Relaxed structures: R-3m B6As(01-12) on P21/m V2O5(001)

2 cells of B6As(01-12) on 3 of V2O5(001), with [2-1-10] along [100]; the film is strained by +1.9% and +0.2% in the plane and −0.4% along its normal. The learned potential PET-MAD placed the film on the substrate, for up to three pairs of terminations. DFT then relaxed up to 6 Å on each side of the interface, with the rest of the substrate held and the rest of the film rigid, and the same atoms of each slab alone.

The interface (20 As, 120 B, 90 O and 36 V atoms), relaxed in r2SCAN+rVV10:
266
Lattice="0 6.2482 0 -10.6471 0 0 0 0 53.76" pbc="T T F"
O -7.982 1.88 6.604
O -4.433 1.88 6.604
O -0.884 1.88 6.604
O -7.987 5.883 7.986
O -4.438 5.883 7.986
O -0.889 5.883 7.986
V -7.984 1.484 8.109
V -4.435 1.484 8.109
V -0.886 1.484 8.109
O -9.762 1.509 8.721
O -6.213 1.509 8.721
O -2.664 1.509 8.721
O -7.988 3.382 8.851
O -4.439 3.382 8.851
O -0.889 3.382 8.851
V -7.988 4.907 9.406
V -4.439 4.907 9.406
V -0.89 4.907 9.406
O -9.762 5.21 9.868
O -6.213 5.21 9.868
O -2.664 5.21 9.868
O -7.989 0.82 10.349
O -4.439 0.82 10.349
O -0.89 0.82 10.349
V -9.764 1.134 10.795
V -6.215 1.134 10.795
V -2.665 1.134 10.795
O -9.762 2.663 11.324
O -6.213 2.663 11.324
O -2.664 2.663 11.324
O -7.988 4.529 11.495
O -4.439 4.529 11.495
O -0.89 4.529 11.495
V -9.763 4.567 12.099
V -6.214 4.567 12.099
V -2.665 4.567 12.099
O -9.76 0.152 12.226
O -6.211 0.152 12.226
O -2.662 0.152 12.226
O -7.985 1.953 13.596
O -4.436 1.953 13.596
O -0.887 1.953 13.596
O -9.76 4.147 13.607
O -6.211 4.147 13.607
O -2.662 4.147 13.607
O -7.985 5.948 14.977
O -4.436 5.948 14.977
O -0.887 5.948 14.977
V -7.985 1.554 15.121
V -4.436 1.554 15.121
V -0.887 1.554 15.121
O -9.76 1.559 15.722
O -6.211 1.559 15.722
O -2.662 1.559 15.722
O -7.985 3.425 15.876
O -4.436 3.425 15.876
O -0.887 3.425 15.876
V -7.985 4.974 16.407
V -4.436 4.974 16.407
V -0.887 4.974 16.407
O -9.76 5.287 16.878
O -6.211 5.287 16.878
O -2.662 5.287 16.878
O -7.985 0.85 17.321
O -4.436 0.85 17.321
O -0.887 0.85 17.321
V -9.76 1.163 17.793
V -6.211 1.163 17.793
V -2.662 1.163 17.793
O -9.76 2.712 18.324
O -6.211 2.712 18.324
O -2.662 2.712 18.324
O -7.985 4.577 18.478
O -4.436 4.577 18.478
O -0.887 4.577 18.478
V -9.76 4.583 19.078
V -6.211 4.583 19.078
V -2.662 4.583 19.078
O -9.76 0.189 19.222
O -6.211 0.189 19.222
O -2.662 0.189 19.222
O -7.985 1.99 20.593
O -4.436 1.99 20.593
O -0.887 1.99 20.593
O -9.76 4.184 20.603
O -6.211 4.184 20.603
O -2.662 4.184 20.603
O -4.461 6.021 21.958
O -0.963 5.994 22.036
V -7.976 1.638 22.113
V -0.89 1.633 22.11
V -4.444 1.737 22.129
O -7.887 5.99 22.057
O -9.755 1.543 22.69
O -2.681 1.626 22.733
O -6.199 1.634 22.756
O -4.436 3.522 22.83
O -7.968 3.463 22.87
O -0.903 3.462 22.862
V -4.442 5.099 23.324
V -7.938 5 23.433
V -0.924 5.001 23.415
O -9.753 5.272 23.896
O -2.754 5.248 24.018
O -6.117 5.211 24.07
O -0.911 0.903 24.349
O -7.964 0.89 24.369
O -4.442 0.941 24.378
V -9.764 1.167 24.709
V -2.675 1.377 24.749
V -6.207 1.336 24.798
O -9.77 2.702 25.21
O -2.688 2.866 25.408
O -8.008 4.625 25.423
O -0.865 4.657 25.385
O -6.191 2.823 25.49
V -9.771 4.614 25.936
O -4.421 4.698 26.14
V -6.267 4.759 26.148
V -2.642 4.847 26.091
O -9.743 0.12 26.213
O -6.269 0.295 26.222
O -2.632 0.364 26.204
O -9.746 3.771 27.473
O -2.047 4.632 27.691
O -6.817 4.557 27.796
B -9.191 3.363 28.693
B -2.386 4.046 28.913
B -7.508 4.095 28.916
B -3.831 3.135 28.953
As -10.22 0.11 29.15
B -7.752 2.431 29.12
B -2.426 2.351 29.07
As -4.883 0.098 29.173
B -9.19 1.79 29.758
B -3.875 4.631 29.808
B -9.104 4.722 29.827
B -3.829 1.721 29.881
B -1.241 3.206 30.105
B -6.566 3.17 30.193
B -10.12 3.258 30.272
B -4.821 3.164 30.366
B -7.614 1.759 30.649
B -2.241 1.757 30.644
B -7.546 4.628 30.621
B -2.263 4.63 30.578
As -6.525 0.078 30.951
As -1.203 0.066 30.95
B -9.079 2.235 31.534
B -9.039 4.189 31.52
B -3.723 4.169 31.54
B -3.714 2.205 31.594
B -2.216 3.208 31.625
B -7.566 3.201 31.664
B -5.631 0.075 32.741
B -0.314 0.066 32.739
B -9.475 1.038 32.804
B -4.127 1.029 32.829
B -9.455 5.367 32.808
B -4.132 5.36 32.809
As -6.577 3.193 33.391
As -1.254 3.198 33.374
B -5.6 1.468 33.782
B -0.276 1.468 33.782
B -5.599 4.919 33.779
B -0.275 4.919 33.779
B -8.367 0.069 34.036
B -3.043 0.069 34.036
B -6.604 0.069 34.274
B -1.28 0.069 34.274
B -9.37 1.471 34.535
B -4.046 1.471 34.535
B -9.373 4.918 34.533
B -4.049 4.918 34.533
As -8.392 3.195 34.941
As -3.069 3.195 34.941
B -5.511 1.033 35.504
B -0.187 1.033 35.504
B -5.51 5.353 35.504
B -0.187 5.353 35.504
B -9.341 0.069 35.571
B -4.017 0.069 35.571
B -7.408 3.195 36.686
B -2.084 3.195 36.686
B -5.915 2.23 36.753
B -0.592 2.23 36.753
B -5.913 4.159 36.755
B -0.59 4.159 36.755
As -8.351 0.069 37.311
As -3.027 0.069 37.311
B -7.376 1.795 37.722
B -2.052 1.795 37.722
B -7.377 4.593 37.725
B -2.053 4.593 37.725
B -10.144 3.193 37.979
B -4.821 3.193 37.979
B -8.381 3.193 38.218
B -3.057 3.193 38.218
B -5.827 1.794 38.477
B -0.503 1.794 38.477
B -5.824 4.595 38.478
B -0.5 4.595 38.478
As -10.17 0.071 38.884
As -4.846 0.071 38.884
B -7.288 2.228 39.447
B -1.964 2.228 39.447
B -7.288 4.157 39.448
B -1.964 4.157 39.448
B -5.794 3.193 39.514
B -0.471 3.193 39.514
B -9.185 0.071 40.629
B -3.861 0.071 40.629
B -7.691 1.035 40.698
B -2.367 1.035 40.698
B -7.692 5.354 40.696
B -2.369 5.354 40.696
As -10.128 3.193 41.254
As -4.804 3.193 41.254
B -9.154 1.468 41.668
B -3.83 1.468 41.668
B -9.153 4.919 41.666
B -3.829 4.919 41.666
B -6.598 0.069 41.922
B -1.274 0.069 41.922
B -10.158 0.069 42.161
B -4.835 0.069 42.161
B -7.601 1.471 42.422
B -2.277 1.471 42.422
B -7.604 4.918 42.42
B -2.28 4.918 42.42
As -6.621 3.194 42.809
As -1.298 3.194 42.809
B -9.065 1.036 43.382
B -3.741 1.036 43.382
B -9.065 5.349 43.381
B -3.741 5.349 43.381
B -7.578 0.069 43.452
B -2.255 0.069 43.452
B -5.635 3.193 44.549
B -0.311 3.193 44.549
B -9.46 2.222 44.638
B -4.137 2.222 44.638
B -9.46 4.163 44.636
B -4.137 4.163 44.636
As -6.666 0.07 45.229
As -1.342 0.07 45.229
B -5.619 4.644 45.548
B -0.295 4.644 45.548
B -5.618 1.744 45.55
B -0.294 1.744 45.55
B -8.349 3.193 45.856
B -3.025 3.193 45.856
B -6.633 3.194 46.038
B -1.31 3.194 46.038
B -9.344 1.708 46.365
B -4.021 1.708 46.365
B -9.345 4.679 46.362
B -4.021 4.679 46.362
As -8.294 0.067 47.045
As -2.97 0.067 47.045
B -5.472 2.39 47.114
B -0.148 2.39 47.114
B -5.471 4.001 47.112
B -0.148 4.001 47.112
B -9.4 3.195 47.217
B -4.077 3.195 47.217

The strained slab of R-3m B6As(01-12) alone (20 As and 120 B atoms), relaxed in r2SCAN+rVV10:
140
Lattice="0 6.2482 0 -10.6471 0 0 0 0 32" pbc="T T F"
B -9.101 3.201 6.84
B -3.778 3.201 6.84
B -7.727 2.408 6.971
B -2.403 2.407 6.972
B -7.727 3.994 6.971
B -2.403 3.994 6.972
As -10.25 0.077 7.055
As -4.927 0.077 7.056
B -9.178 1.722 7.709
B -3.855 1.722 7.71
B -9.178 4.68 7.709
B -3.855 4.679 7.71
B -6.57 3.201 8.074
B -1.246 3.201 8.074
B -10.168 3.201 8.222
B -4.845 3.201 8.222
B -7.582 1.75 8.541
B -2.258 1.749 8.541
B -7.582 4.652 8.541
B -2.258 4.652 8.541
As -6.532 0.077 8.863
As -1.208 0.077 8.862
B -9.062 2.232 9.448
B -3.739 2.232 9.448
B -9.062 4.17 9.447
B -3.739 4.169 9.448
B -7.574 3.201 9.553
B -2.25 3.201 9.553
B -5.638 0.077 10.642
B -0.315 0.077 10.642
B -9.468 1.038 10.714
B -4.144 1.038 10.714
B -9.468 5.364 10.713
B -4.144 5.364 10.713
As -6.589 3.2 11.285
As -1.265 3.2 11.286
B -5.607 1.475 11.683
B -0.283 1.475 11.683
B -5.606 4.925 11.68
B -0.282 4.925 11.68
B -8.374 0.075 11.937
B -3.051 0.075 11.937
B -6.611 0.076 12.176
B -1.287 0.076 12.176
B -9.377 1.477 12.437
B -4.053 1.477 12.437
B -9.38 4.924 12.435
B -4.056 4.924 12.435
As -8.399 3.201 12.842
As -3.076 3.201 12.842
B -5.518 1.039 13.406
B -0.194 1.039 13.406
B -5.518 5.359 13.405
B -0.194 5.359 13.405
B -9.348 0.075 13.472
B -4.024 0.075 13.472
B -7.415 3.201 14.587
B -2.091 3.201 14.587
B -5.922 2.236 14.654
B -0.599 2.236 14.654
B -5.921 4.165 14.656
B -0.597 4.165 14.656
As -8.358 0.075 15.212
As -3.034 0.075 15.212
B -7.383 1.801 15.624
B -2.059 1.801 15.624
B -7.384 4.599 15.626
B -2.06 4.599 15.626
B -10.151 3.2 15.881
B -4.828 3.2 15.881
B -8.388 3.2 16.119
B -3.064 3.2 16.119
B -5.834 1.8 16.378
B -0.51 1.8 16.378
B -5.831 4.601 16.38
B -0.507 4.601 16.38
As -10.177 0.077 16.785
As -4.853 0.077 16.785
B -7.295 2.235 17.348
B -1.971 2.235 17.348
B -7.295 4.163 17.349
B -1.971 4.163 17.349
B -5.801 3.199 17.415
B -0.478 3.199 17.415
B -9.192 0.077 18.53
B -3.868 0.077 18.53
B -7.698 1.041 18.599
B -2.374 1.041 18.599
B -7.699 5.361 18.597
B -2.376 5.361 18.597
As -10.135 3.2 19.155
As -4.811 3.2 19.155
B -9.161 1.475 19.569
B -3.838 1.475 19.569
B -9.16 4.925 19.567
B -3.837 4.925 19.567
B -6.605 0.075 19.824
B -1.282 0.075 19.824
B -10.165 0.076 20.062
B -4.842 0.076 20.062
B -7.608 1.477 20.323
B -2.284 1.477 20.323
B -7.611 4.924 20.321
B -2.287 4.924 20.321
As -6.628 3.2 20.71
As -1.305 3.2 20.71
B -9.072 1.042 21.283
B -3.748 1.042 21.283
B -9.072 5.356 21.282
B -3.748 5.356 21.282
B -7.585 0.076 21.354
B -2.262 0.076 21.354
B -9.467 2.228 22.54
B -4.144 2.228 22.54
B -5.642 3.2 22.451
B -0.319 3.2 22.451
B -9.467 4.169 22.538
B -4.144 4.169 22.538
As -6.673 0.077 23.13
As -1.349 0.077 23.13
B -5.626 4.65 23.449
B -0.303 4.65 23.449
B -5.625 1.75 23.452
B -0.301 1.75 23.452
B -8.356 3.199 23.758
B -3.032 3.199 23.758
B -6.64 3.2 23.939
B -1.317 3.2 23.939
B -9.351 1.715 24.266
B -4.028 1.715 24.266
B -9.352 4.685 24.263
B -4.028 4.685 24.263
As -8.301 0.074 24.946
As -2.977 0.074 24.946
B -5.479 2.396 25.015
B -0.155 2.396 25.015
B -5.479 4.007 25.013
B -0.155 4.007 25.013
B -9.408 3.201 25.118
B -4.084 3.201 25.118
